Relaxed structures: amorphous Si0.9Ca0.1O1.9 on GaN

The learned potential PET-MAD made the insulator by melting and quenching. DFT then relaxed each cell, the stacks only partly.

A periodic stack with two interfaces, and hydrogen caps where the channel is cut (Ca4Ga120H18N120O87Si37), relaxed in r2SCAN:
386
Lattice="9.5674 5.5237 0 -9.5674 5.5237 0 0 0 46.2397" pbc="T T T"
Ga 1.539 8.332 0.02
Ga -4.836 2.866 0.078
Ga 6.217 5.543 0.077
Ga 3.326 5.552 0.126
Ga -4.81 8.261 0.091
Ga -1.623 8.355 0.141
N -0.053 1.893 0.521
N -1.569 4.613 0.487
N -3.213 1.89 0.587
N -7.996 4.651 0.6
N -4.758 4.699 0.634
N 1.651 4.672 0.624
N 7.914 4.715 0.639
N 3.133 1.867 0.66
N -3.199 7.372 0.741
N -0.035 7.398 0.699
N 3.145 7.407 0.676
N 4.781 4.525 0.814
Ga -0.015 1.848 2.524
Ga -1.595 4.6 2.525
Ga 3.18 1.845 2.592
Ga -3.181 1.852 2.571
Ga -7.976 4.614 2.564
Ga -4.778 4.628 2.582
Ga 1.604 4.61 2.585
Ga 7.968 4.625 2.59
Ga -3.193 7.361 2.632
Ga -0.002 7.366 2.617
Ga 3.176 7.372 2.613
Ga 4.787 4.587 2.691
N 0 0 3.237
N -4.784 2.762 3.237
N -1.595 2.762 3.237
N 1.595 2.762 3.237
N 4.784 2.762 3.237
N -6.378 5.524 3.237
N -3.189 5.524 3.237
N 0 5.524 3.237
N 3.189 5.524 3.237
N 6.378 5.524 3.237
N -1.595 8.286 3.237
N 1.595 8.286 3.237
Ga 0 0 5.194
Ga -4.784 2.762 5.194
Ga -1.595 2.762 5.194
Ga 1.595 2.762 5.194
Ga 4.784 2.762 5.194
Ga -6.378 5.524 5.194
Ga -3.189 5.524 5.194
Ga 0 5.524 5.194
Ga 3.189 5.524 5.194
Ga 6.378 5.524 5.194
Ga -1.595 8.286 5.194
Ga 1.595 8.286 5.194
N -3.189 1.841 5.835
N 0 1.841 5.835
N 3.189 1.841 5.835
N -7.973 4.603 5.835
N -4.784 4.603 5.835
N -1.595 4.603 5.835
N 1.595 4.603 5.835
N 4.784 4.603 5.835
N 7.973 4.603 5.835
N -3.189 7.365 5.835
N 0 7.365 5.835
N 3.189 7.365 5.835
Ga -3.189 1.841 7.792
Ga 0 1.841 7.792
Ga 3.189 1.841 7.792
Ga -7.973 4.603 7.792
Ga -4.784 4.603 7.792
Ga -1.595 4.603 7.792
Ga 1.595 4.603 7.792
Ga 4.784 4.603 7.792
Ga 7.973 4.603 7.792
Ga -3.189 7.365 7.792
Ga 0 7.365 7.792
Ga 3.189 7.365 7.792
N 0 0 8.432
N -4.784 2.762 8.432
N -1.595 2.762 8.432
N 1.595 2.762 8.432
N 4.784 2.762 8.432
N -6.378 5.524 8.432
N -3.189 5.524 8.432
N 0 5.524 8.432
N 3.189 5.524 8.432
N 6.378 5.524 8.432
N -1.595 8.286 8.432
N 1.595 8.286 8.432
Ga 0 0 10.389
Ga -4.784 2.762 10.389
Ga -1.595 2.762 10.389
Ga 1.595 2.762 10.389
Ga 4.784 2.762 10.389
Ga -6.378 5.524 10.389
Ga -3.189 5.524 10.389
Ga 0 5.524 10.389
Ga 3.189 5.524 10.389
Ga 6.378 5.524 10.389
Ga -1.595 8.286 10.389
Ga 1.595 8.286 10.389
N -3.189 1.841 11.029
N 0 1.841 11.029
N 3.189 1.841 11.029
N -7.973 4.603 11.029
N -4.784 4.603 11.029
N -1.595 4.603 11.029
N 1.595 4.603 11.029
N 4.784 4.603 11.029
N 7.973 4.603 11.029
N -3.189 7.365 11.029
N 0 7.365 11.029
N 3.189 7.365 11.029
H -3.189 1.841 12.049
H 0 1.841 12.049
H 3.189 1.841 12.049
H -7.973 4.603 12.049
H -1.595 4.603 12.049
H 4.784 4.603 12.049
H -3.189 7.365 12.049
H 0 7.365 12.049
H 3.189 7.365 12.049
H -3.189 1.841 16.009
H 0 1.841 16.009
H 3.189 1.841 16.009
H -7.973 4.603 16.009
H -1.595 4.603 16.009
H 4.784 4.603 16.009
H -3.189 7.365 16.009
H 0 7.365 16.009
H 3.189 7.365 16.009
N -3.189 1.841 17.029
N 0 1.841 17.029
N 3.189 1.841 17.029
N -7.973 4.603 17.029
N -4.784 4.603 17.029
N -1.595 4.603 17.029
N 1.595 4.603 17.029
N 4.784 4.603 17.029
N 7.973 4.603 17.029
N -3.189 7.365 17.029
N 0 7.365 17.029
N 3.189 7.365 17.029
Ga 0 0 17.669
Ga -4.784 2.762 17.669
Ga -1.595 2.762 17.669
Ga 1.595 2.762 17.669
Ga 4.784 2.762 17.669
Ga -6.378 5.524 17.669
Ga -3.189 5.524 17.669
Ga 0 5.524 17.669
Ga 3.189 5.524 17.669
Ga 6.378 5.524 17.669
Ga -1.595 8.286 17.669
Ga 1.595 8.286 17.669
N 0 0 19.626
N -4.784 2.762 19.626
N -1.595 2.762 19.626
N 1.595 2.762 19.626
N 4.784 2.762 19.626
N -6.378 5.524 19.626
N -3.189 5.524 19.626
N 0 5.524 19.626
N 3.189 5.524 19.626
N 6.378 5.524 19.626
N -1.595 8.286 19.626
N 1.595 8.286 19.626
Ga -3.189 1.841 20.266
Ga 0 1.841 20.266
Ga 3.189 1.841 20.266
Ga -7.973 4.603 20.266
Ga -4.784 4.603 20.266
Ga -1.595 4.603 20.266
Ga 1.595 4.603 20.266
Ga 4.784 4.603 20.266
Ga 7.973 4.603 20.266
Ga -3.189 7.365 20.266
Ga 0 7.365 20.266
Ga 3.189 7.365 20.266
N -3.189 1.841 22.223
N 0 1.841 22.223
N 3.189 1.841 22.223
N -7.973 4.603 22.223
N -4.784 4.603 22.223
N -1.595 4.603 22.223
N 1.595 4.603 22.223
N 4.784 4.603 22.223
N 7.973 4.603 22.223
N -3.189 7.365 22.223
N 0 7.365 22.223
N 3.189 7.365 22.223
Ga 0 0 22.863
Ga -4.784 2.762 22.863
Ga -1.595 2.762 22.863
Ga 1.595 2.762 22.863
Ga 4.784 2.762 22.863
Ga -6.378 5.524 22.863
Ga -3.189 5.524 22.863
Ga 0 5.524 22.863
Ga 3.189 5.524 22.863
Ga 6.378 5.524 22.863
Ga -1.595 8.286 22.863
Ga 1.595 8.286 22.863
N 0 0 24.82
N -4.784 2.762 24.82
N -1.595 2.762 24.82
N 1.595 2.762 24.82
N 4.784 2.762 24.82
N -6.378 5.524 24.82
N -3.189 5.524 24.82
N 0 5.524 24.82
N 3.189 5.524 24.82
N 6.378 5.524 24.82
N -1.595 8.286 24.82
N 1.595 8.286 24.82
Ga -4.771 4.602 25.431
Ga 0.007 1.83 25.456
Ga 3.191 1.845 25.461
Ga -7.961 4.599 25.453
Ga -1.59 4.577 25.453
Ga 1.591 4.6 25.451
Ga 4.78 4.599 25.484
Ga -3.189 7.388 25.463
Ga -0.006 7.366 25.48
Ga 3.192 7.361 25.481
Ga 6.379 7.36 25.463
Ga -1.591 10.119 25.496
N 0.05 1.761 27.397
N 3.184 1.838 27.403
N -1.566 4.461 27.413
N -7.882 4.554 27.384
N -4.688 4.591 27.355
N 1.567 4.574 27.4
N 0.008 7.315 27.443
N 6.379 7.316 27.405
N -3.2 7.423 27.392
N -1.571 10.09 27.446
N 4.751 4.585 27.458
N 3.227 7.328 27.462
Ga 1.591 2.724 28.024
Ga -4.739 2.774 28.019
Ga -6.292 5.503 27.99
Ga -0.039 5.474 27.996
Ga 6.378 5.472 28.048
Ga -3.11 5.561 27.95
Ga 0.067 10.972 28.036
Ga -1.559 2.6 28.061
Ga 3.148 5.481 28.073
Ga 1.631 8.243 28.055
Ga -4.803 8.273 28.09
Ga -1.58 8.218 28.214
O -2.071 6.235 29.38
O -5.617 5.654 29.673
O -1.405 1.945 29.814
O 0.518 10.704 29.828
O 1.483 2.901 29.894
O -4.779 2.959 29.854
O 2.67 5.366 29.907
O 6.241 5.554 29.886
O 1.51 8.244 29.895
O 4.661 2.709 29.953
O -1.167 8.678 29.968
O 0.051 5.042 30.14
Si 0.287 9.186 30.462
Si 1.57 4.372 30.578
Si -1.498 5.457 30.658
Si -5.248 6.823 30.684
O -2.504 4.192 30.812
Si 7.211 6.544 30.757
Si -3.85 3.362 31.113
Ca 3.427 7.037 31.419
Ca 0.536 1.149 31.486
O -3.982 6.425 31.596
O -6.552 6.875 31.713
O 6.186 7.446 31.676
O 8.053 5.723 31.816
Ca 6.228 4.147 31.958
O -1.41 6.265 32.029
O 0.438 9.339 32.063
O 1.764 4.211 32.183
O -4.849 3.864 32.294
O 4.21 5.172 32.563
Si -2.844 6.599 32.795
O 1.851 7.223 32.854
Si 3.03 4.402 33.298
Si -6.443 6.929 33.337
O -2.98 8.052 33.334
Si 1.025 8.465 33.337
O 3.521 2.891 33.723
O -3.071 5.25 33.726
O 1.574 1.065 33.8
Si -4.508 4.511 33.769
O -5.535 5.761 33.952
O 1.954 9.565 34.137
O -0.186 8.224 34.396
O 2.536 4.94 34.739
O -4.54 3.314 34.853
Si -8.068 5.358 34.915
O 0.008 10.743 35.511
O 3.01 7.392 35.635
O 0.508 6.173 35.736
Si 2.119 6.041 35.828
O -2.057 7.184 35.787
Si -0.462 7.468 35.789
Si 4.549 7.76 35.987
O -7.077 5.699 36.134
O 5.342 6.331 36.096
O -4.857 7.071 36.433
O 5.98 3.731 36.48
Si -3.35 7.66 36.65
Si 9.142 5.713 36.993
O -0.01 1.725 37.078
Si 6.041 5.229 37.069
O 7.585 5.603 37.194
Si -6.155 6.472 37.209
O 0.008 8.207 37.194
O -4.744 2.974 37.407
O 2.441 5.677 37.39
O 0.63 3.936 37.936
O 2.446 1.98 38.012
O -2.835 7.1 38.074
Si 0.874 2.382 38.241
O 2.451 8.807 38.18
O 0.374 10.496 38.204
O -5.581 5.395 38.261
Si 0.857 8.965 38.362
Si -5.617 3.795 38.488
Si 1.556 5.053 38.584
O 5.471 5.211 38.588
O 0.555 6.026 39.433
Si -3.078 7.161 39.643
O 0.252 2.065 39.699
O 2.545 4.356 39.665
O -4.197 8.338 39.821
O 0.717 8.523 39.931
O -5.014 3.601 39.989
Si 5.647 4.419 39.988
O -3.442 5.716 40.224
O -1.688 7.604 40.384
Si 1.054 7.08 40.573
O 7.111 4.532 40.682
O 2.626 6.687 40.767
Si -4.37 4.677 41.033
Si 3.063 5.122 41.001
O 4.648 5.051 41.061
Si -0.351 1.962 41.188
O -1.943 2.17 41.377
Si -1.895 8.774 41.519
O -0.053 0.525 41.751
O -5.46 5.467 41.855
O 0.262 3.187 42.109
O -3.367 4.025 42.146
O 0.479 6.828 42.103
O 2.484 4.384 42.302
O 2.43 1.723 42.422
O -3.019 7.998 42.413
O -0.63 9.198 42.375
Si -2.852 2.552 42.675
O -7.757 4.65 42.684
O 5.505 7.013 42.738
Si 1.73 3.083 42.891
Si -6.618 5.782 42.923
Si 0.232 10.469 42.892
Ca -1.328 5.088 42.965
O 2.813 6.67 43.422
Si 1.215 6.946 43.609
Si 4.332 7.027 43.865
Si -3.178 7.73 44.008
O -2.03 2.903 44.059
O 9.418 5.545 44.326
O -2.905 6.113 44.349
O 1.498 3.147 44.449
O -6.169 5.79 44.439
O 0.345 5.774 44.369
O -4.611 8.234 44.521
O 1.114 8.28 44.474
O 4.425 8.48 44.529
O -1.948 8.552 44.63
O 4.698 5.843 44.937
Ga -1.659 2.774 46.016
Ga -0.038 0.024 46.14
Ga 1.587 2.816 46.219
Ga -6.385 5.572 46.204
Ga -3.169 5.617 46.174
Ga 0.063 5.595 46.23

A periodic stack with two interfaces, and hydrogen caps where the channel is cut (Ca4Ga120H18N120O87Si37), relaxed in r2SCAN:
386
Lattice="9.5674 5.5237 0 -9.5674 5.5237 0 0 0 46.0656" pbc="T T T"
Ga -1.574 2.752 -0.003
Ga 0.028 0.039 0.113
Ga 1.63 2.752 0.061
Ga 0.059 5.538 0.091
Ga 6.399 5.515 0.055
Ga 3.213 5.533 0.287
N -1.59 4.633 0.544
N -3.171 1.849 0.637
N -4.734 4.562 0.559
N -3.145 7.391 0.582
N 0.016 7.39 0.623
N 0.021 1.879 0.673
N -7.916 4.633 0.657
N 1.61 4.6 0.743
N 4.804 4.581 0.714
N 7.982 4.613 0.672
N -6.35 7.363 0.655
N 3.166 7.401 0.664
Ga -4.775 4.597 2.539
Ga -3.18 7.369 2.549
Ga -3.191 1.845 2.583
Ga 0.002 1.849 2.611
Ga -7.955 4.608 2.589
Ga -1.606 4.611 2.555
Ga 4.797 4.585 2.636
Ga -6.371 7.361 2.586
Ga 0.002 7.378 2.58
Ga 3.183 7.391 2.611
Ga -1.597 10.122 2.607
Ga 1.59 4.596 2.66
N 0 0 3.237
N -4.784 2.762 3.237
N -1.595 2.762 3.237
N 1.595 2.762 3.237
N 4.784 2.762 3.237
N -6.378 5.524 3.237
N -3.189 5.524 3.237
N 0 5.524 3.237
N 3.189 5.524 3.237
N 6.378 5.524 3.237
N -1.595 8.286 3.237
N 1.595 8.286 3.237
Ga 0 0 5.194
Ga -4.784 2.762 5.194
Ga -1.595 2.762 5.194
Ga 1.595 2.762 5.194
Ga 4.784 2.762 5.194
Ga -6.378 5.524 5.194
Ga -3.189 5.524 5.194
Ga 0 5.524 5.194
Ga 3.189 5.524 5.194
Ga 6.378 5.524 5.194
Ga -1.595 8.286 5.194
Ga 1.595 8.286 5.194
N -3.189 1.841 5.835
N 0 1.841 5.835
N 3.189 1.841 5.835
N -7.973 4.603 5.835
N -4.784 4.603 5.835
N -1.595 4.603 5.835
N 1.595 4.603 5.835
N 4.784 4.603 5.835
N 7.973 4.603 5.835
N -3.189 7.365 5.835
N 0 7.365 5.835
N 3.189 7.365 5.835
Ga -3.189 1.841 7.791
Ga 0 1.841 7.791
Ga 3.189 1.841 7.791
Ga -7.973 4.603 7.791
Ga -4.784 4.603 7.791
Ga -1.595 4.603 7.791
Ga 1.595 4.603 7.791
Ga 4.784 4.603 7.791
Ga 7.973 4.603 7.791
Ga -3.189 7.365 7.791
Ga 0 7.365 7.791
Ga 3.189 7.365 7.791
N 0 0 8.432
N -4.784 2.762 8.432
N -1.595 2.762 8.432
N 1.595 2.762 8.432
N 4.784 2.762 8.432
N -6.378 5.524 8.432
N -3.189 5.524 8.432
N 0 5.524 8.432
N 3.189 5.524 8.432
N 6.378 5.524 8.432
N -1.595 8.286 8.432
N 1.595 8.286 8.432
Ga 0 0 10.389
Ga -4.784 2.762 10.389
Ga -1.595 2.762 10.389
Ga 1.595 2.762 10.389
Ga 4.784 2.762 10.389
Ga -6.378 5.524 10.389
Ga -3.189 5.524 10.389
Ga 0 5.524 10.389
Ga 3.189 5.524 10.389
Ga 6.378 5.524 10.389
Ga -1.595 8.286 10.389
Ga 1.595 8.286 10.389
N -3.189 1.841 11.029
N 0 1.841 11.029
N 3.189 1.841 11.029
N -7.973 4.603 11.029
N -4.784 4.603 11.029
N -1.595 4.603 11.029
N 1.595 4.603 11.029
N 4.784 4.603 11.029
N 7.973 4.603 11.029
N -3.189 7.365 11.029
N 0 7.365 11.029
N 3.189 7.365 11.029
H -3.189 1.841 12.049
H 0 1.841 12.049
H 3.189 1.841 12.049
H -7.973 4.603 12.049
H -1.595 4.603 12.049
H 4.784 4.603 12.049
H -3.189 7.365 12.049
H 0 7.365 12.049
H 3.189 7.365 12.049
H -3.189 1.841 16.009
H 0 1.841 16.009
H 3.189 1.841 16.009
H -7.973 4.603 16.009
H -1.595 4.603 16.009
H 4.784 4.603 16.009
H -3.189 7.365 16.009
H 0 7.365 16.009
H 3.189 7.365 16.009
N -3.189 1.841 17.029
N 0 1.841 17.029
N 3.189 1.841 17.029
N -7.973 4.603 17.029
N -4.784 4.603 17.029
N -1.595 4.603 17.029
N 1.595 4.603 17.029
N 4.784 4.603 17.029
N 7.973 4.603 17.029
N -3.189 7.365 17.029
N 0 7.365 17.029
N 3.189 7.365 17.029
Ga 0 0 17.669
Ga -4.784 2.762 17.669
Ga -1.595 2.762 17.669
Ga 1.595 2.762 17.669
Ga 4.784 2.762 17.669
Ga -6.378 5.524 17.669
Ga -3.189 5.524 17.669
Ga 0 5.524 17.669
Ga 3.189 5.524 17.669
Ga 6.378 5.524 17.669
Ga -1.595 8.286 17.669
Ga 1.595 8.286 17.669
N 0 0 19.626
N -4.784 2.762 19.626
N -1.595 2.762 19.626
N 1.595 2.762 19.626
N 4.784 2.762 19.626
N -6.378 5.524 19.626
N -3.189 5.524 19.626
N 0 5.524 19.626
N 3.189 5.524 19.626
N 6.378 5.524 19.626
N -1.595 8.286 19.626
N 1.595 8.286 19.626
Ga -3.189 1.841 20.266
Ga 0 1.841 20.266
Ga 3.189 1.841 20.266
Ga -7.973 4.603 20.266
Ga -4.784 4.603 20.266
Ga -1.595 4.603 20.266
Ga 1.595 4.603 20.266
Ga 4.784 4.603 20.266
Ga 7.973 4.603 20.266
Ga -3.189 7.365 20.266
Ga 0 7.365 20.266
Ga 3.189 7.365 20.266
N -3.189 1.841 22.223
N 0 1.841 22.223
N 3.189 1.841 22.223
N -7.973 4.603 22.223
N -4.784 4.603 22.223
N -1.595 4.603 22.223
N 1.595 4.603 22.223
N 4.784 4.603 22.223
N 7.973 4.603 22.223
N -3.189 7.365 22.223
N 0 7.365 22.223
N 3.189 7.365 22.223
Ga 0 0 22.863
Ga -4.784 2.762 22.863
Ga -1.595 2.762 22.863
Ga 1.595 2.762 22.863
Ga 4.784 2.762 22.863
Ga -6.378 5.524 22.863
Ga -3.189 5.524 22.863
Ga 0 5.524 22.863
Ga 3.189 5.524 22.863
Ga 6.378 5.524 22.863
Ga -1.595 8.286 22.863
Ga 1.595 8.286 22.863
N 0 0 24.82
N -4.784 2.762 24.82
N -1.595 2.762 24.82
N 1.595 2.762 24.82
N 4.784 2.762 24.82
N -6.378 5.524 24.82
N -3.189 5.524 24.82
N 0 5.524 24.82
N 3.189 5.524 24.82
N 6.378 5.524 24.82
N -1.595 8.286 24.82
N 1.595 8.286 24.82
Ga -0.004 1.853 25.419
Ga -1.595 4.601 25.419
Ga 7.968 4.599 25.437
Ga -3.189 7.372 25.449
Ga 1.597 10.118 25.449
Ga -3.185 1.84 25.471
Ga 3.185 1.839 25.456
Ga -4.804 4.59 25.505
Ga 1.596 4.605 25.472
Ga 4.789 4.588 25.495
Ga -0.011 7.373 25.476
Ga 3.182 7.361 25.53
N -0.029 1.872 27.32
N -1.634 4.599 27.322
N 3.15 1.835 27.372
N 1.59 4.613 27.432
N 7.951 4.591 27.379
N -3.202 7.347 27.379
N 6.387 7.328 27.432
N -0.068 7.376 27.42
N 1.57 10.089 27.362
N 4.819 4.531 27.495
N -4.846 4.552 27.537
N 3.162 7.329 27.546
Ga -3.213 5.512 27.902
Ga 9.544 5.532 27.889
Ga -1.584 2.772 28.03
Ga 1.563 2.759 27.986
Ga -0.039 5.527 27.99
Ga 6.403 5.498 28.02
Ga -6.467 5.544 28.113
Ga 3.201 5.453 28.137
Ga -4.808 8.158 28.12
Ga -1.659 8.3 28.089
Ga 1.517 8.29 28.108
Ga 4.804 8.201 28.191
O -0.171 0.305 29.669
O -4.966 7.149 29.689
O 1.414 2.458 29.806
O -1.66 3.176 29.812
O -0.305 5.386 29.778
O -7.124 5.546 29.837
O -2.341 8.716 29.785
O 3.455 4.848 29.851
O -3.012 5.527 29.857
O 5.102 7.705 29.936
O 1.049 8.252 29.862
Si 1.185 0.898 30.288
Si -1.651 4.705 30.414
O 6.754 5.658 30.453
Si -4.296 6.165 30.741
Si -2.108 9.739 31.004
Si 5.796 6.909 31.136
O -5.056 4.832 31.282
Si 3.576 4.96 31.432
Si 0.702 8.628 31.366
Ca 0.429 3.525 31.51
O -0.6 9.596 31.561
O 0.903 1.091 31.895
O 4.608 6.099 31.934
O -1.464 4.698 31.952
O 2.068 5.253 32.001
O 1.966 9.429 32.02
O 4.043 3.538 32.115
O -3.817 6.964 32.055
O -2.965 2.257 32.227
O 0.375 7.281 32.241
O 6.599 3.893 32.41
Si -6.174 4.557 32.421
Si -4.194 8.371 32.711
O -6.449 6.021 33.112
Si 1.243 6.205 33.058
Si 1.657 1.146 33.343
O -0.742 2.775 33.624
O 1.748 2.772 33.584
O -5.628 3.539 33.55
Si -2.387 2.544 33.743
O 0.503 5.086 33.986
O 2.254 7.016 33.965
O -4.252 8.189 34.349
Si 0.492 3.511 34.352
O -2.867 3.928 34.495
O -8.658 5.99 34.58
Si 2.991 8.279 34.615
O 6.893 6.821 34.652
Ca 6.924 4.723 34.858
O -0.699 9.489 35.188
O 1.994 9.286 35.36
Si 0.653 10.188 35.542
O 3.948 7.569 35.655
O -3.613 6.015 35.84
Si -4.285 7.47 35.838
O 0.707 3.164 35.873
Si -3.003 4.485 35.994
O -5.74 7.178 36.506
O -1.589 4.765 36.748
O -3.69 8.799 36.716
O 5.38 5.885 36.83
O -3.759 3.316 36.909
Si 4.873 7.492 36.923
O -8.892 5.171 37.125
Si 0.506 2.923 37.423
Si 5.103 4.473 37.598
O -0.649 1.868 37.8
O 3.621 3.86 37.786
Si 3.334 2.252 37.93
O 1.758 2.147 38.125
O 0.448 4.332 38.147
Si -1.018 5.384 38.15
Si -0.265 0.33 38.224
O 7.802 5.228 38.295
O 0.057 6.64 38.287
O 3.941 7.508 38.256
O -2.389 6.444 38.557
O 5.497 4.772 39.137
O -5.607 7.03 39.236
O -1.395 4.4 39.495
Si 6.819 5.59 39.533
Si 3.161 7.332 39.64
O 1.745 8.097 39.635
O 6.378 7.154 39.662
Si 0.332 7.309 39.741
O 0.278 0.233 39.781
Si -2.339 7.341 39.887
O 2.934 5.74 40.032
O -1.001 8.252 39.995
O -3.61 8.191 40.318
Ca 0.72 4.056 40.417
O -3.693 4.056 40.68
Si -5.081 7.627 40.668
Si -2.244 4.682 40.816
Si -3.898 2.468 40.871
O 3.534 3.392 40.915
O 7.526 5.178 40.917
O 0.304 6.239 40.936
O 4.075 7.865 40.857
Si 9.087 5.541 41.224
O -2.348 6.249 41.161
Si 3.386 4.929 41.361
O -0.5 1.506 41.943
O -1.32 3.976 41.99
O -5.033 6.674 41.957
O 0.149 9.868 42.108
O -3.096 2.065 42.221
O 4.541 5.626 42.208
O 2.023 4.768 42.26
Si -1.591 2.465 42.709
Ca -0.969 6.567 42.952
Si -4.788 6.581 43.603
Si 0.13 9.526 43.722
Si 4.714 6.098 43.772
Si 1.831 4.643 43.866
O -3.305 5.898 44.041
O -1.161 8.528 44.134
O -5.975 5.68 44.221
O 4.574 7.622 44.238
O -4.79 8.092 44.198
O 1.406 8.643 44.194
O -1.48 2.658 44.253
O 1.717 3.134 44.329
O 6.015 5.385 44.341
O 0.535 5.526 44.306
O 3.244 5.384 44.418
O -0.02 10.973 44.385
Ga -3.194 5.562 45.924
Ga 4.791 2.78 46.017
Ga -6.338 5.533 46.002
Ga 4.784 8.23 45.986
Ga -1.558 8.34 46.002
Ga 1.605 8.335 46.008
